Relaxed structures: P42/mmc PtS(100) on P-3m1 MgI2(0001)

4 cells of PtS(100) on 6 of MgI2(0001), with [010] along [1-100]; the film is strained by +3.5% and +1.8% in the plane and −2.4% along its normal. The learned potential PET-MAD placed the film on the substrate, for up to three pairs of terminations. DFT then relaxed up to 6 Å on each side of the interface, with the rest of the substrate held and the rest of the film rigid, and the same atoms of each slab alone.

The interface (36 I, 18 Mg, 56 Pt and 56 S atoms), relaxed in r2SCAN+rVV10:
166
Lattice="0 7.1972 0 -12.466 0 0 0 0 56" pbc="T T F"
I -10.391 1.196 6.908
I -6.236 1.196 6.908
I -2.08 1.196 6.908
I -8.313 4.794 6.908
I -4.158 4.794 6.908
I -0.003 4.794 6.908
Mg -10.393 3.593 8.562
Mg -6.238 3.593 8.562
Mg -2.083 3.593 8.562
Mg -8.316 7.192 8.562
Mg -4.16 7.192 8.562
Mg -0.005 7.192 8.562
I -8.316 2.395 10.223
I -4.16 2.395 10.223
I -0.005 2.395 10.223
I -10.393 5.993 10.223
I -6.238 5.993 10.223
I -2.083 5.993 10.223
I -10.388 1.2 13.743
I -6.233 1.2 13.743
I -2.078 1.2 13.743
I -8.311 4.798 13.743
I -4.155 4.798 13.743
I 0 4.798 13.743
Mg -8.311 0 15.408
Mg -4.155 0 15.408
Mg 0 0 15.408
Mg -10.388 3.599 15.408
Mg -6.233 3.599 15.408
Mg -2.078 3.599 15.408
I -8.311 2.399 17.074
I -4.155 2.399 17.074
I 0 2.399 17.074
I -10.388 5.998 17.074
I -6.233 5.998 17.074
I -2.078 5.998 17.074
I -10.446 1.127 20.547
I -6.164 1.127 20.548
I -8.304 4.743 20.498
I -2.07 1.272 20.573
I -4.11 4.854 20.629
I -0.033 4.855 20.628
Mg -10.46 3.561 22.149
Mg -6.15 3.558 22.149
Mg -8.305 7.126 22.118
Mg -4.032 0.067 22.295
Mg -0.105 0.066 22.297
Mg -2.071 3.631 22.391
I -8.309 2.38 23.674
I -12.42 2.401 23.937
I -4.189 2.4 23.937
I -6.326 5.904 23.948
I -10.272 5.901 23.954
I -2.069 6.038 24.024
Pt -8.288 5.188 25.86
Pt -8.282 0.893 25.973
S -3.701 1.101 27.431
S -0.4 1.103 27.429
S -3.717 4.685 27.414
S -0.389 4.687 27.416
Pt -11.322 2.896 27.518
Pt -5.248 2.893 27.518
S -9.848 4.721 27.492
S -6.721 4.72 27.489
S -9.881 1.087 27.577
S -6.689 1.084 27.579
Pt -11.351 6.496 27.618
Pt -5.218 6.495 27.618
Pt -2.054 4.669 29.04
Pt -2.05 1.127 29.066
Pt -8.286 1.128 29.225
Pt -8.284 4.685 29.169
S -3.619 1.107 30.806
S -0.483 1.108 30.808
S -3.616 4.697 30.798
S -0.489 4.698 30.796
Pt -11.418 6.501 30.837
Pt -5.151 6.501 30.838
S -9.905 1.107 30.887
S -6.665 1.106 30.887
Pt -11.418 2.905 30.858
Pt -5.153 2.904 30.858
S -9.891 4.701 30.863
S -6.677 4.7 30.864
Pt -8.285 1.099 32.534
Pt -2.052 1.099 32.534
Pt -8.285 4.697 32.534
Pt -2.052 4.697 32.534
S -9.878 1.094 34.23
S -6.692 1.094 34.231
S -3.645 1.094 34.23
S -0.459 1.094 34.231
Pt -11.401 2.892 34.23
Pt -5.168 2.892 34.23
S -9.878 4.692 34.23
S -6.692 4.692 34.231
S -3.645 4.692 34.23
S -0.459 4.692 34.231
Pt -11.401 6.491 34.23
Pt -5.168 6.491 34.23
Pt -8.285 1.099 35.927
Pt -2.052 1.099 35.927
Pt -8.285 4.697 35.927
Pt -2.052 4.697 35.927
S -9.878 1.094 37.623
S -6.692 1.094 37.623
S -3.645 1.094 37.623
S -0.459 1.094 37.623
Pt -11.401 2.892 37.622
Pt -5.168 2.892 37.622
S -9.878 4.692 37.623
S -6.692 4.692 37.623
S -3.645 4.692 37.623
S -0.459 4.692 37.623
Pt -11.401 6.491 37.622
Pt -5.168 6.491 37.622
Pt -8.285 1.099 39.319
Pt -2.052 1.099 39.319
Pt -8.285 4.697 39.319
Pt -2.052 4.697 39.319
S -9.878 1.094 41.015
S -6.692 1.094 41.016
S -3.645 1.094 41.015
S -0.459 1.094 41.016
Pt -11.401 2.892 41.014
Pt -5.168 2.892 41.014
S -9.878 4.692 41.015
S -6.692 4.692 41.016
S -3.645 4.692 41.015
S -0.459 4.692 41.016
Pt -11.401 6.491 41.014
Pt -5.168 6.491 41.014
Pt -8.285 1.099 42.711
Pt -2.052 1.099 42.711
Pt -8.285 4.697 42.711
Pt -2.052 4.697 42.711
S -9.862 1.099 44.417
S -6.712 1.099 44.42
S -3.667 1.099 44.365
S -0.439 1.099 44.367
Pt -11.386 2.897 44.384
Pt -5.187 2.897 44.383
S -9.862 4.697 44.417
S -6.712 4.697 44.42
S -3.667 4.698 44.365
S -0.439 4.698 44.367
Pt -11.386 6.496 44.384
Pt -5.187 6.496 44.383
Pt -2.055 1.1 46.043
Pt -2.055 4.699 46.043
Pt -8.29 1.101 46.154
Pt -8.29 4.7 46.154
Pt -11.427 2.898 47.617
Pt -5.154 2.897 47.618
Pt -11.427 6.497 47.617
Pt -5.154 6.495 47.618
S -3.689 1.097 47.679
S -0.428 1.101 47.684
S -3.689 4.696 47.679
S -0.428 4.7 47.684
S -9.928 1.1 47.785
S -6.656 1.097 47.788
S -9.928 4.699 47.785
S -6.656 4.695 47.788
Pt -2.061 1.093 49.203
Pt -2.061 4.692 49.203

The strained slab of P42/mmc PtS(100) alone (56 Pt and 56 S atoms), relaxed in r2SCAN+rVV10:
112
Lattice="0 7.1972 0 -12.466 0 0 0 0 38.4" pbc="T T F"
Pt -8.28 1.186 7.571
Pt -8.279 3.899 7.782
S -3.686 1.103 8.983
S -0.406 1.102 8.984
S -3.703 4.708 9.006
S -0.39 4.707 9.006
S -9.905 1.096 9.137
S -6.655 1.097 9.136
S -9.876 4.697 9.131
S -6.683 4.698 9.131
Pt -11.339 6.506 9.078
Pt -5.22 6.507 9.078
Pt -11.346 2.91 9.182
Pt -5.213 2.911 9.182
Pt -2.046 1.087 10.63
Pt -2.046 4.721 10.631
Pt -8.28 1.06 10.764
Pt -8.279 4.748 10.793
S -3.61 1.102 12.385
S -0.483 1.102 12.385
Pt -11.412 2.904 12.42
Pt -5.147 2.904 12.42
S -3.611 4.706 12.389
S -0.482 4.706 12.389
Pt -11.415 6.503 12.448
Pt -5.144 6.503 12.448
S -9.89 1.098 12.457
S -6.669 1.099 12.457
S -9.895 4.709 12.463
S -6.664 4.709 12.463
Pt -8.279 1.1 14.122
Pt -2.046 1.1 14.122
Pt -8.279 4.699 14.122
Pt -2.046 4.699 14.122
S -9.873 1.095 15.818
S -6.687 1.095 15.818
S -3.64 1.095 15.818
S -0.454 1.095 15.818
Pt -11.396 2.893 15.817
Pt -5.163 2.893 15.817
S -9.873 4.694 15.818
S -6.687 4.694 15.818
S -3.64 4.694 15.818
S -0.454 4.694 15.818
Pt -11.396 6.492 15.817
Pt -5.163 6.492 15.817
Pt -8.279 1.1 17.514
Pt -2.046 1.1 17.514
Pt -8.279 4.699 17.514
Pt -2.046 4.699 17.514
S -9.873 1.095 19.21
S -6.687 1.095 19.211
S -3.64 1.095 19.21
S -0.454 1.095 19.211
Pt -11.396 2.893 19.209
Pt -5.163 2.893 19.209
S -9.873 4.694 19.21
S -6.687 4.694 19.211
S -3.64 4.694 19.21
S -0.454 4.694 19.211
Pt -11.396 6.492 19.209
Pt -5.163 6.492 19.209
Pt -8.279 1.1 20.906
Pt -2.046 1.1 20.906
Pt -8.279 4.699 20.906
Pt -2.046 4.699 20.906
S -9.873 1.095 22.603
S -6.687 1.095 22.603
S -3.64 1.095 22.603
S -0.454 1.095 22.603
Pt -11.396 2.893 22.602
Pt -5.163 2.893 22.602
S -9.873 4.694 22.603
S -6.687 4.694 22.603
S -3.64 4.694 22.603
S -0.454 4.694 22.603
Pt -11.396 6.492 22.602
Pt -5.163 6.492 22.602
Pt -8.279 1.1 24.299
Pt -2.046 1.1 24.299
Pt -8.279 4.699 24.299
Pt -2.046 4.699 24.299
S -9.857 1.1 26.004
S -6.706 1.1 26.008
S -3.662 1.1 25.953
S -0.433 1.1 25.955
Pt -11.38 2.898 25.971
Pt -5.182 2.899 25.97
S -9.857 4.699 26.004
S -6.706 4.699 26.008
S -3.662 4.699 25.953
S -0.433 4.699 25.955
Pt -11.38 6.497 25.971
Pt -5.182 6.497 25.97
Pt -2.05 1.101 27.63
Pt -2.05 4.7 27.63
Pt -8.284 1.103 27.741
Pt -8.284 4.701 27.741
Pt -11.421 2.9 29.205
Pt -5.149 2.898 29.206
Pt -11.421 6.498 29.205
Pt -5.149 6.497 29.206
S -3.683 1.099 29.266
S -0.423 1.103 29.271
S -3.683 4.697 29.266
S -0.423 4.701 29.271
S -9.923 1.101 29.372
S -6.65 1.098 29.375
S -9.923 4.7 29.372
S -6.65 4.697 29.375
Pt -2.056 1.095 30.79
Pt -2.056 4.693 30.79

The interface (36 I, 18 Mg, 56 Pt and 56 S atoms), relaxed in r2SCAN+rVV10:
166
Lattice="0 7.1972 0 -12.466 0 0 0 0 57.6" pbc="T T F"
I -10.391 1.196 6.926
I -6.236 1.196 6.926
I -2.08 1.196 6.926
I -8.313 4.794 6.926
I -4.158 4.794 6.926
I -0.003 4.794 6.926
Mg -10.393 3.593 8.58
Mg -6.238 3.593 8.58
Mg -2.083 3.593 8.58
Mg -8.316 7.192 8.58
Mg -4.16 7.192 8.58
Mg -0.005 7.192 8.58
I -8.316 2.395 10.241
I -4.16 2.395 10.241
I -0.005 2.395 10.241
I -10.393 5.993 10.241
I -6.238 5.993 10.241
I -2.083 5.993 10.241
I -10.388 1.2 13.761
I -6.233 1.2 13.761
I -2.078 1.2 13.761
I -8.311 4.798 13.761
I -4.155 4.798 13.761
I 0 4.798 13.761
Mg -8.311 0 15.426
Mg -4.155 0 15.426
Mg 0 0 15.426
Mg -10.388 3.599 15.426
Mg -6.233 3.599 15.426
Mg -2.078 3.599 15.426
I -8.311 2.399 17.092
I -4.155 2.399 17.092
I 0 2.399 17.092
I -10.388 5.998 17.092
I -6.233 5.998 17.092
I -2.078 5.998 17.092
I -6.248 1.167 20.554
I -2.037 1.166 20.61
I -8.345 4.767 20.599
I -4.13 4.767 20.559
I -10.41 1.168 20.651
I -12.448 4.769 20.656
Mg -6.237 3.56 22.202
Mg -4.144 7.161 22.21
Mg -10.382 3.564 22.333
Mg -2.074 3.573 22.277
Mg -8.312 7.171 22.264
Mg -0.002 7.16 22.345
I -8.289 2.36 23.941
I -4.17 2.358 23.858
I -6.215 5.956 23.851
I -0.015 2.37 24.012
I -10.364 5.967 24.01
I -2.1 5.96 23.967
S -6.925 0.468 27.255
S -3.949 0.465 27.253
S -6.923 4.065 27.255
S -3.948 4.067 27.254
Pt -5.438 2.265 27.437
Pt -5.434 5.864 27.443
Pt -8.452 0.47 28.88
Pt -2.421 0.459 28.879
Pt -8.451 4.053 28.88
Pt -2.421 4.065 28.88
Pt -5.437 2.259 30.375
Pt -5.436 5.858 30.371
S -10.167 0.459 30.497
S -6.952 0.46 30.518
S -3.921 0.459 30.517
S -0.706 0.457 30.497
S -10.167 4.055 30.497
S -6.952 4.059 30.518
S -3.921 4.059 30.518
S -0.706 4.057 30.497
Pt -11.67 2.257 30.591
Pt -11.669 5.856 30.59
Pt -8.557 0.458 32.189
Pt -2.316 0.458 32.189
Pt -8.557 4.057 32.189
Pt -2.316 4.058 32.189
S -10.146 0.457 33.897
S -6.96 0.457 33.898
S -3.913 0.457 33.897
S -0.727 0.457 33.898
Pt -11.669 2.255 33.897
Pt -5.436 2.255 33.897
S -10.146 4.055 33.897
S -6.96 4.055 33.898
S -3.913 4.055 33.897
S -0.727 4.055 33.898
Pt -11.669 5.854 33.897
Pt -5.436 5.854 33.897
Pt -8.553 0.462 35.593
Pt -2.32 0.462 35.593
Pt -8.553 4.06 35.593
Pt -2.32 4.06 35.593
S -10.146 0.457 37.29
S -6.96 0.457 37.29
S -3.913 0.457 37.29
S -0.727 0.457 37.29
Pt -11.669 2.255 37.289
Pt -5.436 2.255 37.289
S -10.146 4.055 37.29
S -6.96 4.055 37.29
S -3.913 4.055 37.29
S -0.727 4.055 37.29
Pt -11.669 5.854 37.289
Pt -5.436 5.854 37.289
Pt -8.553 0.462 38.986
Pt -2.32 0.462 38.986
Pt -8.553 4.06 38.986
Pt -2.32 4.06 38.986
S -10.146 0.457 40.682
S -6.96 0.457 40.682
S -3.913 0.457 40.682
S -0.727 0.457 40.682
Pt -11.669 2.255 40.681
Pt -5.436 2.255 40.681
S -10.146 4.055 40.682
S -6.96 4.055 40.682
S -3.913 4.055 40.682
S -0.727 4.055 40.682
Pt -11.669 5.854 40.681
Pt -5.436 5.854 40.681
Pt -8.553 0.462 42.378
Pt -2.32 0.462 42.378
Pt -8.553 4.06 42.378
Pt -2.32 4.06 42.378
S -10.146 0.457 44.074
S -6.96 0.457 44.075
S -3.913 0.457 44.074
S -0.727 0.457 44.075
Pt -11.669 2.255 44.074
Pt -5.436 2.255 44.074
S -10.146 4.055 44.074
S -6.96 4.055 44.075
S -3.913 4.055 44.074
S -0.727 4.055 44.075
Pt -11.669 5.854 44.074
Pt -5.436 5.854 44.074
Pt -8.546 0.458 45.765
Pt -2.33 0.458 45.766
Pt -8.546 4.057 45.765
Pt -2.33 4.057 45.766
S -10.168 0.457 47.402
S -0.704 0.457 47.399
Pt -11.669 2.256 47.438
Pt -5.444 2.256 47.411
S -10.168 4.056 47.402
S -0.704 4.056 47.399
Pt -11.669 5.855 47.438
Pt -5.444 5.855 47.411
S -6.947 0.458 47.476
S -3.939 0.457 47.471
S -6.947 4.057 47.476
S -3.939 4.056 47.471
Pt -8.676 0.46 49.075
Pt -2.203 0.459 49.064
Pt -8.676 4.059 49.075
Pt -2.203 4.057 49.064
Pt -11.677 2.263 50.593
Pt -11.677 5.861 50.593
S -10.192 0.463 50.731
S -0.699 0.462 50.73
S -10.192 4.062 50.731
S -0.699 4.061 50.73

The strained slab of P42/mmc PtS(100) alone (56 Pt and 56 S atoms), relaxed in r2SCAN+rVV10:
112
Lattice="0 7.1972 0 -12.466 0 0 0 0 38.4" pbc="T T F"
S -6.92 0.441 7.452
S -3.946 0.442 7.453
S -6.92 4.04 7.452
S -3.946 4.04 7.453
Pt -5.433 2.241 7.649
Pt -5.433 5.84 7.649
Pt -8.446 0.441 9.085
Pt -2.421 0.442 9.086
Pt -8.446 4.041 9.085
Pt -2.421 4.04 9.086
Pt -5.433 2.241 10.572
Pt -5.434 5.84 10.572
S -10.161 0.441 10.708
S -6.954 0.442 10.726
S -3.913 0.442 10.727
S -0.705 0.442 10.709
S -10.16 4.04 10.708
S -6.953 4.04 10.726
S -3.914 4.04 10.727
S -0.705 4.04 10.708
Pt -11.665 2.241 10.802
Pt -11.666 5.839 10.802
Pt -8.553 0.441 12.404
Pt -2.313 0.441 12.403
Pt -8.553 4.04 12.404
Pt -2.313 4.04 12.403
S -10.143 0.44 14.111
S -6.957 0.44 14.112
S -3.91 0.44 14.111
S -0.724 0.44 14.112
Pt -11.665 2.238 14.11
Pt -5.433 2.238 14.11
S -10.143 4.039 14.111
S -6.957 4.039 14.112
S -3.91 4.039 14.111
S -0.724 4.039 14.112
Pt -11.665 5.837 14.11
Pt -5.433 5.837 14.11
Pt -8.549 0.445 15.807
Pt -2.316 0.445 15.807
Pt -8.549 4.044 15.807
Pt -2.316 4.044 15.807
S -10.143 0.44 17.503
S -6.957 0.44 17.504
S -3.91 0.44 17.503
S -0.724 0.44 17.504
Pt -11.665 2.238 17.503
Pt -5.433 2.238 17.503
S -10.143 4.039 17.503
S -6.957 4.039 17.504
S -3.91 4.039 17.503
S -0.724 4.039 17.504
Pt -11.665 5.837 17.503
Pt -5.433 5.837 17.503
Pt -8.549 0.445 19.2
Pt -2.316 0.445 19.2
Pt -8.549 4.044 19.2
Pt -2.316 4.044 19.2
S -10.143 0.44 20.896
S -6.957 0.44 20.896
S -3.91 0.44 20.896
S -0.724 0.44 20.896
Pt -11.665 2.238 20.895
Pt -5.433 2.238 20.895
S -10.143 4.039 20.896
S -6.957 4.039 20.896
S -3.91 4.039 20.896
S -0.724 4.039 20.896
Pt -11.665 5.837 20.895
Pt -5.433 5.837 20.895
Pt -8.549 0.445 22.592
Pt -2.316 0.445 22.592
Pt -8.549 4.044 22.592
Pt -2.316 4.044 22.592
S -10.143 0.44 24.288
S -6.957 0.44 24.289
S -3.91 0.44 24.288
S -0.724 0.44 24.289
Pt -11.665 2.238 24.287
Pt -5.433 2.238 24.287
S -10.143 4.039 24.288
S -6.957 4.039 24.289
S -3.91 4.039 24.288
S -0.724 4.039 24.289
Pt -11.665 5.837 24.287
Pt -5.433 5.837 24.287
Pt -8.543 0.442 25.979
Pt -2.326 0.442 25.98
Pt -8.543 4.04 25.979
Pt -2.326 4.04 25.98
S -10.165 0.441 27.616
S -0.7 0.441 27.613
Pt -5.44 2.24 27.625
S -10.165 4.039 27.616
S -0.7 4.039 27.613
Pt -5.44 5.838 27.625
S -6.943 0.442 27.69
S -3.935 0.441 27.685
Pt -11.666 2.24 27.652
S -6.943 4.04 27.69
S -3.935 4.039 27.685
Pt -11.666 5.838 27.652
Pt -8.673 0.444 29.288
Pt -2.199 0.442 29.278
Pt -8.673 4.042 29.288
Pt -2.199 4.041 29.278
Pt -11.673 2.246 30.807
Pt -11.673 5.845 30.807
S -10.188 0.447 30.945
S -0.695 0.446 30.944
S -10.188 4.045 30.945
S -0.695 4.044 30.944
